Relaxed point defects in RuMg2H6 (Fm-3m)

Each is one defect in a periodic cell, named by the atoms that it adds and removes. Nearby atoms may have rearranged, and its site needn't be the most stable one. Unless it was free, the lattice is the bulk crystal's, which may come from another functional.

Ru in place of one H atom (H77Mg26Ru14, charge +1), loosely relaxed in r2SCAN+rVV10:
117
Lattice="9.88 -3.2933 0 0 -9.88 -3.2933 -3.2933 0 -9.88" pbc="T T T"
H 6.528 -9.868 -11.553
Mg 4.954 -11.537 -11.532
H 0.298 -10.034 -11.539
H 3.333 -9.874 -11.5
Mg -1.736 -8.219 -11.529
Mg 4.93 -8.221 -11.524
H -0.043 -6.543 -11.494
Mg 1.704 -8.18 -11.414
H 3.294 -11.506 -9.861
H 6.564 -11.543 -9.865
Ru -0.018 -9.875 -9.857
H 4.88 -9.875 -9.851
Ru 6.554 -9.867 -9.876
H -0.031 -8.194 -9.889
H 6.546 -8.194 -9.878
H -1.65 -6.565 -9.894
Ru 3.283 -6.571 -9.867
H 4.955 -6.574 -9.857
H 1.606 -6.549 -9.868
H 6.628 -4.964 -9.879
H 3.304 -4.898 -9.882
H -1.694 -3.336 -9.884
Ru -0.022 -3.312 -9.882
H 1.661 -3.333 -9.868
H 4.96 -3.302 -9.869
H -1.693 -9.859 -9.831
H 1.661 -9.881 -9.826
H 3.286 -8.248 -9.833
H -0.009 -4.948 -9.843
Mg 4.935 -11.533 -8.252
H -0.024 -6.57 -8.273
H 6.582 -6.585 -8.264
H -0.009 -9.863 -8.222
H 3.25 -9.911 -8.239
H 6.584 -9.859 -8.205
Mg -1.675 -8.209 -8.248
Mg 1.622 -8.21 -8.206
Mg 4.931 -8.215 -8.243
H 3.284 -6.543 -8.196
Mg 1.641 -4.957 -8.214
Mg -1.675 -4.933 -8.227
Mg 4.948 -4.923 -8.249
H 3.315 -3.314 -8.249
H 6.615 -3.28 -8.203
H -0.04 -3.248 -8.203
Mg -1.733 -1.639 -8.234
Mg 1.692 -1.774 -8.15
H 4.94 -9.904 -6.688
H 6.6 -11.505 -6.619
H 1.589 -9.86 -6.602
Ru 3.266 -9.88 -6.603
H 8.179 -9.863 -6.601
H -0.042 -8.254 -6.608
H 6.566 -8.254 -6.596
H 3.27 -8.205 -6.641
Ru -0.027 -6.578 -6.599
H 1.648 -6.589 -6.585
H 4.896 -6.555 -6.616
Ru 6.57 -6.58 -6.59
H 3.289 -4.974 -6.571
H -0.016 -4.905 -6.594
H 6.585 -4.906 -6.594
H -1.637 -3.294 -6.585
H 1.611 -3.318 -6.566
Ru 3.288 -3.301 -6.572
H 4.96 -3.304 -6.564
H -0.044 -1.669 -6.54
Mg 5.018 -11.581 -5.045
H 0.014 -9.881 -4.974
H 6.543 -9.879 -4.977
Mg 8.229 -8.225 -4.953
Mg 5.008 -8.131 -5.001
H 3.255 -6.619 -4.969
Mg 4.932 -4.929 -4.954
H -0.016 -3.32 -4.975
H 6.56 -3.311 -4.975
Mg 8.249 -11.544 -4.946
H 3.722 -9.761 -4.938
Mg 1.558 -8.228 -4.939
H -0.036 -6.58 -4.923
H 6.575 -6.562 -4.916
Mg 1.616 -4.959 -4.944
Mg 8.212 -4.949 -4.944
H 3.281 -3.308 -4.897
Mg 1.627 -1.676 -4.914
H 6.636 -11.559 -3.302
Ru 0.019 -9.871 -3.294
Ru 3.273 -9.86 -3.307
Ru 6.583 -9.881 -3.299
H 8.226 -9.86 -3.322
H -0.002 -8.194 -3.298
H 6.532 -8.203 -3.3
H 1.593 -6.572 -3.3
Ru 3.271 -6.576 -3.289
H 8.181 -6.578 -3.311
H 4.943 -6.482 -3.284
H -0.043 -4.976 -3.292
H 6.59 -4.972 -3.298
H 3.243 -4.939 -3.318
Ru -0.024 -3.303 -3.303
H 1.65 -3.32 -3.289
H 4.902 -3.314 -3.299
Ru 6.579 -3.301 -3.303
H 8.253 -3.308 -3.329
H 3.234 -1.68 -3.257
H -0.012 -1.625 -3.322
H 3.758 -8.235 -3.218
H 4.919 -10.148 -3.052
H 6.593 -6.579 -1.664
H 3.255 -3.376 -1.675
Mg 1.551 -1.643 -1.656
Mg 1.602 -4.94 -1.646
Mg 4.944 -4.938 -1.644
Mg 8.241 -4.928 -1.643
H -0.032 -3.292 -1.627
H 6.619 -3.303 -1.627
H 3.538 -1.631 -0.24

Ru in place of one H atom (H77Mg26Ru14, charge +3), loosely relaxed in r2SCAN+rVV10:
117
Lattice="9.88 -3.2933 0 0 -9.88 -3.2933 -3.2933 0 -9.88" pbc="T T T"
H 6.531 -9.887 -11.557
H 0.562 -9.916 -11.529
H 3.258 -9.867 -11.5
Mg 4.933 -8.239 -11.522
Mg 1.712 -8.12 -11.45
H 0.003 -6.527 -11.478
Mg 4.864 -11.439 -11.446
Mg -1.687 -8.133 -11.397
H -2.986 -1.678 -10.019
H 6.551 -11.577 -9.886
H 3.301 -11.494 -9.854
H -1.677 -9.868 -9.854
Ru 0.002 -9.874 -9.88
Ru 6.535 -9.895 -9.873
H -0.007 -8.193 -9.882
H 6.529 -8.224 -9.865
H -1.665 -6.557 -9.86
Ru 3.323 -6.567 -9.859
H 4.999 -6.571 -9.853
H 1.647 -6.541 -9.868
H 0.075 -4.951 -9.865
H 3.372 -4.887 -9.894
H -1.653 -3.48 -9.868
Ru 0.015 -3.319 -9.874
H 1.692 -3.271 -9.876
H -0.502 -1.652 -9.938
H 1.672 -9.885 -9.753
H 4.861 -9.885 -9.829
H 3.295 -8.246 -9.811
H 5.366 -3.294 -9.522
H 6.924 -3.317 -8.422
H -0.032 -9.876 -8.25
H -0.02 -6.56 -8.296
H 6.584 -6.609 -8.283
H 3.334 -3.326 -8.264
Mg 4.946 -11.57 -8.214
H 6.535 -9.884 -8.2
Mg -1.679 -8.231 -8.232
Mg 1.599 -8.191 -8.243
Mg 4.939 -8.22 -8.239
H 3.289 -6.557 -8.187
Mg -1.673 -4.96 -8.233
Mg 4.891 -5.019 -8.178
Mg 1.652 -4.94 -8.228
H 0.037 -3.305 -8.197
Mg 1.722 -1.768 -8.206
H 3.277 -9.911 -8.106
Mg -1.651 -1.779 -8.15
H 1.502 -9.899 -6.654
H 6.582 -4.901 -6.651
H 6.582 -11.503 -6.614
H 4.843 -9.871 -6.605
H 8.174 -9.845 -6.644
H 6.554 -8.257 -6.576
H -0.043 -8.233 -6.608
H 3.185 -8.208 -6.551
Ru -0.032 -6.552 -6.624
H 4.89 -6.586 -6.608
Ru 6.563 -6.582 -6.606
H 1.645 -6.509 -6.623
H 3.314 -4.966 -6.559
H -0.029 -4.88 -6.633
H -1.642 -3.31 -6.581
H 1.645 -3.308 -6.564
Ru 3.322 -3.291 -6.583
H 5.001 -3.293 -6.629
H -0.019 -1.673 -6.58
Ru 3.174 -9.883 -6.475
Mg 1.637 -7.978 -5.066
Mg 8.188 -11.433 -5.027
H 6.535 -9.91 -4.979
Mg 8.222 -8.214 -4.967
Mg 4.997 -8.119 -4.976
H 3.347 -6.59 -4.954
Mg 1.618 -4.897 -4.971
H -0.037 -3.313 -4.998
H 6.534 -3.32 -4.972
Mg 1.604 -1.682 -4.957
Mg 5.013 -11.642 -4.94
H 3.763 -9.884 -4.851
H -0.063 -6.521 -4.945
H 6.566 -6.544 -4.931
Mg 4.957 -4.92 -4.942
Mg 8.211 -4.945 -4.945
H 3.322 -3.287 -4.907
Ru 0.325 -9.883 -3.456
H 0.288 -8.206 -3.408
H 8.262 -3.312 -3.389
H 6.589 -11.585 -3.283
Ru 6.57 -9.902 -3.3
H 8.214 -9.937 -3.309
H 4.866 -9.449 -3.311
H 2.683 -8.223 -3.254
H 6.668 -8.232 -3.319
Ru 3.305 -6.581 -3.277
H 8.179 -6.591 -3.343
H 1.645 -6.369 -3.33
H -0.095 -5.007 -3.332
H 3.42 -4.955 -3.317
H 6.576 -4.977 -3.289
H 1.65 -3.414 -3.335
Ru -0.032 -3.337 -3.326
Ru 6.588 -3.3 -3.299
H -0.006 -1.656 -3.314
Ru 3.151 -9.867 -3.209
H 4.981 -6.705 -3.241
H 4.915 -3.292 -3.24
H 3.223 -1.683 -3.205
Mg 1.639 -1.904 -1.778
H 6.627 -6.604 -1.658
Mg 1.609 -4.982 -1.651
Mg 8.209 -5.04 -1.714
H 3.3 -3.381 -1.67
Mg 4.977 -4.937 -1.644
H -0.042 -3.378 -1.647
H 6.695 -3.296 -1.618
H 9.239 -3.291 -1.481

Ru in place of one H atom (H77Mg26Ru14, charge -1, atomic moments summing to 1.8 μB), loosely relaxed in r2SCAN+rVV10:
117
Lattice="9.88 -3.2933 0 0 -9.88 -3.2933 -3.2933 0 -9.88" pbc="T T T"
Mg 4.956 -11.548 -11.555
H 6.635 -9.888 -11.552
H -0.553 -9.931 -11.46
H 3.336 -9.862 -11.503
Mg -1.712 -8.215 -11.526
Mg 1.656 -8.237 -11.514
Mg 4.945 -8.236 -11.531
H -0.007 -6.519 -11.499
H 1.679 -9.876 -9.954
H 6.621 -11.556 -9.855
H 3.306 -11.507 -9.92
H 4.928 -9.915 -9.934
Ru 6.597 -9.881 -9.879
H 3.323 -8.262 -9.852
H -0.001 -8.198 -9.907
H 6.547 -8.212 -9.903
H 1.643 -6.615 -9.915
Ru 3.31 -6.587 -9.879
H 4.987 -6.575 -9.851
H 0.152 -5.005 -9.851
H 6.654 -4.972 -9.877
H 3.282 -4.912 -9.916
H -1.653 -3.527 -9.886
Ru 0.009 -3.361 -9.868
H 4.926 -3.298 -9.871
Ru 6.575 -3.293 -9.88
H 1.682 -3.18 -9.858
H -0.602 -1.726 -9.901
Ru -0.002 -9.879 -9.812
H -1.609 -6.548 -9.835
H -1.667 -9.883 -9.688
H 3.364 -9.926 -8.324
H 0.041 -6.601 -8.259
H 6.606 -6.615 -8.259
Mg 4.95 -4.918 -8.262
H 3.302 -3.322 -8.265
Mg 4.948 -11.524 -8.238
H 6.554 -9.859 -8.207
H 0.094 -9.841 -8.163
Mg -1.627 -8.233 -8.225
Mg 1.663 -8.238 -8.242
Mg 4.945 -8.24 -8.24
H 3.284 -6.549 -8.207
Mg -1.622 -4.955 -8.231
Mg 1.66 -4.937 -8.236
H -0.002 -3.289 -8.188
H 6.662 -3.287 -8.201
Mg -1.741 -1.684 -8.21
Mg 1.645 -1.659 -8.224
H 1.645 -9.862 -6.71
Ru 3.319 -9.877 -6.662
H 3.334 -8.204 -6.678
H 6.626 -11.5 -6.605
H 8.218 -9.862 -6.616
H -0.007 -8.256 -6.57
H 6.59 -8.263 -6.572
Ru 0.012 -6.584 -6.584
H 1.684 -6.609 -6.553
H 4.919 -6.589 -6.617
Ru 6.589 -6.59 -6.583
H 3.302 -4.974 -6.569
H 0.027 -4.909 -6.593
H 6.581 -4.917 -6.584
H -1.615 -3.299 -6.552
H 1.629 -3.288 -6.604
Ru 3.3 -3.3 -6.595
H 4.977 -3.294 -6.579
H 4.994 -9.905 -6.528
H 0.011 -1.677 -6.518
Mg 4.938 -11.555 -4.952
H 0.059 -9.881 -4.971
H 6.628 -9.9 -4.978
H 3.082 -9.67 -4.965
H 3.332 -6.624 -4.978
H 0.024 -3.329 -4.97
H 6.589 -3.315 -4.962
Mg 1.667 -1.632 -4.963
Mg 8.243 -11.55 -4.911
Mg 1.578 -8.218 -4.91
Mg 4.951 -8.225 -4.95
Mg 8.24 -8.239 -4.933
H -0.014 -6.562 -4.912
H 6.566 -6.58 -4.911
Mg 1.667 -4.927 -4.942
Mg 4.94 -4.937 -4.937
Mg 8.247 -4.94 -4.921
H 3.29 -3.266 -4.917
H 6.65 -11.553 -3.28
H 4.916 -9.969 -3.343
Ru 3.163 -9.944 -3.251
Ru 6.655 -9.876 -3.302
H 8.314 -9.864 -3.293
H 0.075 -8.201 -3.293
H 6.601 -8.199 -3.312
H 4.983 -6.65 -3.264
H 8.207 -6.561 -3.32
Ru 3.308 -6.514 -3.298
H 1.634 -6.434 -3.323
H -0.023 -4.959 -3.262
H 6.57 -4.968 -3.27
H 3.376 -4.855 -3.336
Ru 0.003 -3.288 -3.297
H 1.676 -3.315 -3.269
H 4.926 -3.262 -3.316
Ru 6.596 -3.292 -3.292
H 8.271 -3.316 -3.276
H 3.288 -1.681 -3.274
H 0.023 -1.615 -3.339
H 3.018 -8.216 -3.227
H 6.63 -6.617 -1.673
Mg 1.672 -4.928 -1.653
H 3.326 -3.33 -1.668
Mg 1.584 -1.597 -1.711
Mg 4.945 -4.94 -1.649
Mg 8.25 -4.917 -1.618
H -0.013 -3.26 -1.623
H 6.573 -3.271 -1.618

Ru in place of one H atom (H77Mg26Ru14, charge -3), loosely relaxed in r2SCAN+rVV10:
117
Lattice="9.88 -3.2933 0 0 -9.88 -3.2933 -3.2933 0 -9.88" pbc="T T T"
Mg 4.951 -11.546 -11.567
H 6.744 -9.946 -11.55
H -0.364 -9.951 -11.476
H 3.26 -9.839 -11.494
Mg -1.69 -8.274 -11.498
Mg 1.62 -8.237 -11.529
Mg 4.939 -8.245 -11.541
H -0.014 -6.535 -11.502
H 3.297 -11.511 -9.99
H 4.939 -9.886 -10.028
H 6.602 -8.219 -9.957
H 3.302 -4.914 -9.955
H 1.68 -9.883 -9.892
Ru 6.604 -9.887 -9.878
H 0.019 -8.191 -9.907
H 1.65 -6.602 -9.933
Ru 3.316 -6.591 -9.884
H 6.63 -4.975 -9.856
H -1.658 -3.475 -9.923
Ru 0.019 -3.398 -9.868
H 4.903 -3.282 -9.904
Ru 6.555 -3.298 -9.879
H -0.42 -1.694 -9.925
H 6.582 -11.562 -9.817
H -1.684 -9.871 -9.759
Ru -0.004 -9.875 -9.762
H 3.3 -8.263 -9.831
H -1.606 -6.596 -9.755
H 4.999 -6.612 -9.848
H 0.112 -5.058 -9.822
H 1.69 -3.226 -9.82
H 3.412 -9.938 -8.371
H 6.636 -6.634 -8.267
Mg 4.959 -4.922 -8.264
H 3.334 -3.388 -8.267
Mg 4.939 -11.515 -8.238
H 6.488 -9.817 -8.214
Mg 1.666 -8.26 -8.243
Mg -1.611 -8.246 -8.211
Mg 4.938 -8.245 -8.24
H 0.075 -6.673 -8.249
H 3.277 -6.52 -8.206
Mg -1.61 -4.945 -8.241
Mg 1.655 -4.937 -8.247
H -0.029 -3.254 -8.183
H 6.621 -3.27 -8.198
Mg -1.698 -1.66 -8.239
Mg 1.62 -1.638 -8.238
H 0.026 -9.823 -8.094
H 1.652 -9.862 -6.76
Ru 3.326 -9.884 -6.702
H 3.341 -8.203 -6.684
H 0.022 -4.901 -6.654
H 1.626 -3.281 -6.65
H 6.65 -11.495 -6.636
H 8.22 -9.866 -6.635
Ru 0.017 -6.573 -6.576
H 4.922 -6.583 -6.644
Ru 6.593 -6.589 -6.589
H 6.597 -4.914 -6.622
Ru 3.3 -3.304 -6.598
H 5.001 -9.906 -6.471
H 6.587 -8.261 -6.545
H 0.006 -8.245 -6.487
H 1.689 -6.598 -6.524
H 3.303 -4.974 -6.517
H -1.61 -3.298 -6.533
H 4.978 -3.286 -6.537
H -0.001 -1.678 -6.49
H 0.088 -9.905 -4.972
H 6.643 -9.924 -4.975
H 2.945 -9.802 -4.989
Mg 4.915 -8.234 -4.951
H 3.361 -6.643 -4.992
H 0.036 -3.361 -4.967
H 6.661 -3.351 -4.957
Mg 1.664 -1.611 -4.958
Mg 4.911 -11.528 -4.937
Mg 8.236 -11.541 -4.894
Mg 1.594 -8.218 -4.912
Mg 8.233 -8.237 -4.925
H 6.551 -6.552 -4.913
H -0.024 -6.48 -4.905
Mg 1.675 -4.918 -4.933
Mg 4.939 -4.942 -4.932
Mg 8.26 -4.933 -4.926
H 3.236 -3.208 -4.922
H 4.882 -9.84 -3.362
H 1.644 -6.405 -3.351
H 3.398 -4.822 -3.357
H 4.928 -3.232 -3.391
H 0.043 -1.618 -3.354
H 6.551 -11.561 -3.255
Ru 3.104 -9.89 -3.29
Ru 6.648 -9.877 -3.295
H 0.095 -8.203 -3.308
H 6.653 -8.198 -3.332
H 4.995 -6.67 -3.257
Ru 3.32 -6.484 -3.309
H 8.195 -6.543 -3.329
Ru -0.004 -3.289 -3.286
Ru 6.592 -3.288 -3.292
H 3.285 -1.688 -3.262
H 8.324 -9.912 -3.25
H 2.908 -8.195 -3.232
H -0.038 -4.963 -3.209
H 6.54 -4.96 -3.229
H 1.668 -3.327 -3.237
H 8.265 -3.327 -3.183
H 6.633 -6.657 -1.676
Mg 1.693 -4.948 -1.653
H 3.362 -3.339 -1.673
Mg 1.599 -1.621 -1.67
Mg 4.927 -4.942 -1.648
Mg 8.25 -4.915 -1.616
H -0.032 -3.226 -1.616
H 6.482 -3.222 -1.617

Ru in place of one H atom (H77Mg26Ru14, charge +2, atomic moments summing to 0.7 μB), loosely relaxed in r2SCAN+rVV10:
117
Lattice="9.88 -3.2933 0 0 -9.88 -3.2933 -3.2933 0 -9.88" pbc="T T T"
Mg 4.962 -11.518 -11.5
H -0.084 -10.394 -11.548
H 3.305 -9.857 -11.493
H 6.502 -9.868 -11.55
Mg -1.706 -8.17 -11.464
Mg 4.922 -8.213 -11.511
H -0.01 -6.533 -11.488
Mg 1.722 -8.193 -11.387
H 6.574 -11.534 -9.851
Ru 0.003 -9.868 -9.884
H 1.682 -9.873 -9.88
Ru 6.557 -9.856 -9.871
H -0.002 -8.188 -9.941
H 6.54 -8.185 -9.882
Ru 3.295 -6.551 -9.855
H 4.968 -6.556 -9.86
H -1.644 -6.537 -9.904
H 1.617 -6.539 -9.853
H 6.681 -4.963 -9.882
H 3.306 -4.877 -9.885
H -1.678 -3.376 -9.875
Ru -0.008 -3.273 -9.882
H 1.676 -3.223 -9.857
H 3.312 -11.498 -9.836
H -1.67 -9.851 -9.806
H 4.882 -9.869 -9.815
H 3.297 -8.231 -9.804
H 0.045 -4.904 -9.782
H 5.01 -3.303 -9.834
H 0.028 -9.811 -8.25
H -0.027 -6.572 -8.277
H 6.574 -6.602 -8.263
Mg 4.95 -11.534 -8.239
H 3.212 -9.899 -8.199
H 6.606 -9.843 -8.201
Mg -1.671 -8.202 -8.239
Mg 1.63 -8.18 -8.214
Mg 4.938 -8.203 -8.242
H 3.301 -6.52 -8.186
Mg -1.667 -4.937 -8.224
Mg 1.656 -4.928 -8.21
Mg 4.946 -4.929 -8.227
H 3.326 -3.294 -8.24
H 6.688 -3.266 -8.209
H -0.015 -3.16 -8.2
Mg -1.756 -1.719 -8.213
Mg 1.703 -1.742 -8.096
H 4.926 -9.878 -6.739
H 6.572 -11.503 -6.619
H 1.584 -9.857 -6.571
Ru 3.265 -9.867 -6.565
H 8.179 -9.866 -6.595
H -0.026 -8.242 -6.605
H 3.261 -8.194 -6.615
H 6.577 -8.248 -6.585
Ru -0.027 -6.566 -6.604
H 1.649 -6.554 -6.601
H 4.9 -6.562 -6.605
Ru 6.575 -6.571 -6.59
H 3.312 -4.968 -6.561
H -0.029 -4.891 -6.618
H 6.579 -4.899 -6.599
H -1.631 -3.283 -6.58
H 1.63 -3.318 -6.554
Ru 3.307 -3.297 -6.56
H 4.981 -3.292 -6.564
H -0.006 -1.654 -6.452
Mg 4.998 -11.633 -5.034
Mg 8.242 -11.523 -4.97
H -0.034 -9.878 -4.977
H 6.501 -9.882 -4.971
Mg 1.573 -8.164 -4.995
Mg 8.222 -8.218 -4.96
Mg 5.023 -8.114 -5.009
H 3.252 -6.65 -4.961
Mg 1.614 -4.947 -4.955
Mg 4.944 -4.917 -4.955
H -0.016 -3.351 -4.981
H 6.559 -3.316 -4.97
H 3.839 -9.772 -4.932
H -0.036 -6.557 -4.923
H 6.578 -6.547 -4.914
Mg 8.212 -4.945 -4.943
H 3.3 -3.31 -4.884
Mg 1.642 -1.679 -4.923
H 8.268 -3.273 -3.358
H -0.049 -1.631 -3.373
H 6.738 -11.545 -3.287
Ru 0.043 -9.867 -3.301
Ru 3.332 -9.885 -3.305
Ru 6.548 -9.887 -3.291
H 8.174 -9.826 -3.325
H -0.027 -8.193 -3.303
H 6.473 -8.2 -3.293
H 1.599 -6.608 -3.272
Ru 3.276 -6.616 -3.283
H 8.18 -6.623 -3.324
H 4.933 -6.385 -3.295
H -0.02 -4.984 -3.278
H 3.179 -4.982 -3.329
H 6.636 -4.972 -3.286
H 4.916 -3.355 -3.279
Ru -0.027 -3.313 -3.31
H 1.652 -3.313 -3.293
Ru 6.596 -3.302 -3.299
H 4.906 -10.531 -3.213
H 3.869 -8.255 -3.212
H 3.252 -1.671 -3.226
Mg 1.488 -1.654 -1.763
H 6.588 -6.586 -1.656
Mg 8.224 -4.944 -1.657
H 3.298 -3.452 -1.664
Mg 1.597 -4.932 -1.637
Mg 4.96 -4.939 -1.621
H -0.044 -3.284 -1.633
H 6.656 -3.286 -1.619
H 3.052 -1.617 -0.517

Ru in place of one H atom (H77Mg26Ru14, charge +4, atomic moments summing to 0.9 μB), loosely relaxed in r2SCAN+rVV10:
117
Lattice="9.88 -3.2933 0 0 -9.88 -3.2933 -3.2933 0 -9.88" pbc="T T T"
H 6.823 -13.07 -11.681
H 0.483 -9.965 -11.583
H 3.263 -9.856 -11.496
H 6.528 -9.876 -11.545
Mg 4.937 -8.226 -11.512
Mg 1.738 -8.136 -11.473
H 0.002 -6.539 -11.482
Mg 4.85 -11.408 -11.41
Mg -1.636 -8.036 -11.31
H -2.944 -1.611 -9.976
H 6.561 -11.561 -9.857
Ru -0.019 -9.879 -9.93
Ru 6.539 -9.876 -9.86
H 0.003 -8.198 -9.91
H 6.511 -8.208 -9.862
Ru 3.319 -6.563 -9.862
H 1.641 -6.55 -9.88
H 0.094 -4.936 -9.879
H 3.358 -4.883 -9.884
H -1.637 -3.521 -9.878
Ru 0.019 -3.305 -9.885
H 1.699 -3.237 -9.882
H -0.638 -1.723 -9.892
H 3.303 -11.492 -9.825
H -1.691 -9.863 -9.805
H 1.654 -9.888 -9.833
H 4.865 -9.882 -9.816
H 3.301 -8.243 -9.825
H -1.662 -6.507 -9.833
H 4.997 -6.549 -9.849
H 5.462 -3.507 -9.628
H 0.023 -9.869 -8.297
Mg 1.606 -8.181 -8.277
H 6.588 -6.596 -8.275
H -0.03 -6.543 -8.302
H 3.363 -3.307 -8.263
Mg 4.952 -11.568 -8.208
H 6.537 -9.868 -8.187
Mg -1.686 -8.221 -8.217
Mg 4.943 -8.224 -8.234
H 3.273 -6.575 -8.189
Mg -1.683 -4.962 -8.221
Mg 1.646 -4.934 -8.234
H 0.042 -3.305 -8.206
Mg 1.75 -1.771 -8.207
H 3.309 -9.874 -8.129
Mg 4.83 -5.062 -8.114
Mg -1.638 -1.83 -8.053
H 1.529 -9.867 -6.696
H 1.645 -6.49 -6.66
H 6.593 -11.505 -6.609
H 4.869 -9.892 -6.583
H 8.174 -9.843 -6.638
H 6.554 -8.257 -6.571
H -0.035 -8.238 -6.637
Ru -0.032 -6.556 -6.628
H 4.887 -6.604 -6.591
Ru 6.562 -6.583 -6.592
H 3.304 -4.964 -6.558
H -0.037 -4.883 -6.628
H 6.566 -4.9 -6.624
H 1.649 -3.307 -6.574
Ru 3.327 -3.291 -6.58
H 5.007 -3.288 -6.612
H -0.024 -1.676 -6.579
Ru 3.198 -9.886 -6.5
H 3.25 -8.208 -6.545
H -1.645 -3.327 -6.543
Mg 1.67 -7.953 -5.169
Mg 8.174 -11.406 -5.051
Mg 5.048 -11.651 -4.951
H 6.544 -9.894 -4.974
Mg 8.223 -8.214 -4.953
Mg 5.011 -8.139 -4.971
H 3.331 -6.569 -4.957
Mg 1.611 -4.893 -4.973
H -0.037 -3.325 -4.992
H 6.543 -3.321 -4.952
Mg 1.615 -1.685 -4.977
H 3.736 -9.954 -4.861
H 6.551 -6.555 -4.918
H -0.047 -6.539 -4.946
Mg 4.957 -4.923 -4.929
Mg 8.204 -4.95 -4.926
H 3.322 -3.31 -4.903
H -0.401 -9.869 -4.77
Ru 0.472 -9.835 -3.39
H -0.035 -8.246 -3.377
H 1.653 -3.414 -3.351
H 8.293 -3.309 -3.362
H 6.613 -11.576 -3.283
Ru 2.988 -9.917 -3.256
Ru 6.57 -9.895 -3.296
H 8.219 -9.936 -3.302
H 4.842 -9.584 -3.311
H 2.624 -8.222 -3.291
H 6.657 -8.223 -3.312
H 4.955 -6.724 -3.255
Ru 3.276 -6.599 -3.28
H 8.182 -6.582 -3.339
H 1.618 -6.384 -3.32
H -0.094 -4.987 -3.304
H 3.392 -4.971 -3.298
H 6.582 -4.979 -3.288
Ru -0.029 -3.316 -3.319
Ru 6.616 -3.302 -3.28
H 3.231 -1.683 -3.285
H 0.004 -1.635 -3.344
H 4.94 -3.301 -3.235
Mg 1.67 -1.905 -1.859
H 6.618 -6.597 -1.66
Mg 1.595 -4.962 -1.655
Mg 8.17 -5.049 -1.737
H 3.32 -3.359 -1.682
Mg 4.975 -4.946 -1.641
H -0.033 -3.314 -1.636
H 6.732 -3.296 -1.597

Ru in place of one H atom (H77Mg26Ru14, charge -2, atomic moments summing to 0.9 μB), loosely relaxed in r2SCAN+rVV10:
117
Lattice="9.88 -3.2933 0 0 -9.88 -3.2933 -3.2933 0 -9.88" pbc="T T T"
Mg 4.953 -11.551 -11.558
H 6.714 -9.94 -11.551
H -0.339 -9.952 -11.476
H 3.265 -9.837 -11.494
Mg -1.702 -8.279 -11.488
Mg 1.637 -8.238 -11.517
Mg 4.94 -8.241 -11.533
H -0.028 -6.522 -11.504
H 3.302 -11.511 -9.979
H 4.936 -9.886 -10.009
H 1.68 -9.883 -9.891
Ru 6.602 -9.884 -9.88
H 0.013 -8.197 -9.892
H 6.589 -8.214 -9.948
H 1.644 -6.598 -9.927
Ru 3.311 -6.585 -9.884
H 6.65 -4.974 -9.855
H 3.297 -4.907 -9.948
H -1.663 -3.475 -9.919
Ru 0.009 -3.377 -9.87
H 4.924 -3.288 -9.903
Ru 6.576 -3.297 -9.88
H -0.442 -1.694 -9.926
H 6.588 -11.559 -9.816
H -1.681 -9.872 -9.756
Ru -0.002 -9.877 -9.766
H 3.305 -8.256 -9.834
H -1.608 -6.591 -9.766
H 4.989 -6.594 -9.845
H 0.118 -5.031 -9.829
H 1.684 -3.207 -9.825
H 3.411 -9.933 -8.363
H 6.636 -6.635 -8.262
Mg 4.96 -4.922 -8.261
H 3.34 -3.379 -8.264
Mg 4.941 -11.512 -8.24
H 6.497 -9.82 -8.211
Mg 1.664 -8.258 -8.239
Mg -1.616 -8.246 -8.21
Mg 4.939 -8.247 -8.242
H 0.073 -6.663 -8.249
H 3.276 -6.52 -8.208
Mg -1.624 -4.946 -8.238
Mg 1.66 -4.937 -8.244
H -0.037 -3.267 -8.191
H 6.632 -3.271 -8.199
Mg -1.706 -1.651 -8.229
Mg 1.637 -1.64 -8.229
H 0.032 -9.828 -8.099
H 1.649 -9.861 -6.76
Ru 3.321 -9.881 -6.696
H 3.337 -8.202 -6.685
H 0.02 -4.903 -6.652
H 6.646 -11.5 -6.636
H 8.217 -9.861 -6.641
Ru 0.012 -6.575 -6.578
H 4.922 -6.578 -6.645
Ru 6.591 -6.588 -6.587
H 6.599 -4.913 -6.621
H 1.627 -3.288 -6.646
Ru 3.298 -3.303 -6.595
H 4.998 -9.903 -6.472
H 6.581 -8.261 -6.542
H -0.003 -8.247 -6.501
H 1.683 -6.597 -6.525
H 3.303 -4.973 -6.52
H -1.615 -3.298 -6.531
H 4.976 -3.294 -6.539
H -0.002 -1.678 -6.483
Mg 4.928 -11.532 -4.952
H 0.096 -9.905 -4.974
H 6.668 -9.929 -4.971
H 2.951 -9.809 -4.992
Mg 4.926 -8.226 -4.965
H 3.354 -6.623 -4.982
H 0.034 -3.363 -4.964
H 6.647 -3.354 -4.957
Mg 1.665 -1.611 -4.955
Mg 8.241 -11.548 -4.902
Mg 1.584 -8.224 -4.923
Mg 8.233 -8.235 -4.932
H 6.547 -6.55 -4.912
H -0.039 -6.494 -4.907
Mg 1.665 -4.922 -4.937
Mg 4.945 -4.939 -4.933
Mg 8.257 -4.931 -4.923
H 3.24 -3.21 -4.923
H 4.906 -9.827 -3.411
H 1.635 -6.406 -3.352
H 4.925 -3.233 -3.378
H 0.045 -1.625 -3.352
Ru 3.156 -9.89 -3.291
Ru 6.651 -9.879 -3.293
H 0.094 -8.203 -3.313
H 6.654 -8.201 -3.334
H 4.984 -6.689 -3.253
Ru 3.307 -6.505 -3.305
H 8.203 -6.544 -3.328
H 3.404 -4.848 -3.348
Ru -0.001 -3.296 -3.287
Ru 6.591 -3.292 -3.291
H 3.28 -1.681 -3.276
H 6.573 -11.56 -3.249
H 8.31 -9.909 -3.245
H 2.887 -8.194 -3.23
H -0.046 -4.97 -3.219
H 6.54 -4.967 -3.229
H 1.671 -3.336 -3.242
H 8.264 -3.336 -3.204
H 6.633 -6.65 -1.675
Mg 1.673 -4.949 -1.652
H 3.358 -3.353 -1.669
Mg 1.587 -1.618 -1.678
Mg 4.938 -4.942 -1.648
Mg 8.249 -4.915 -1.618
H -0.031 -3.232 -1.617
H 6.507 -3.228 -1.617
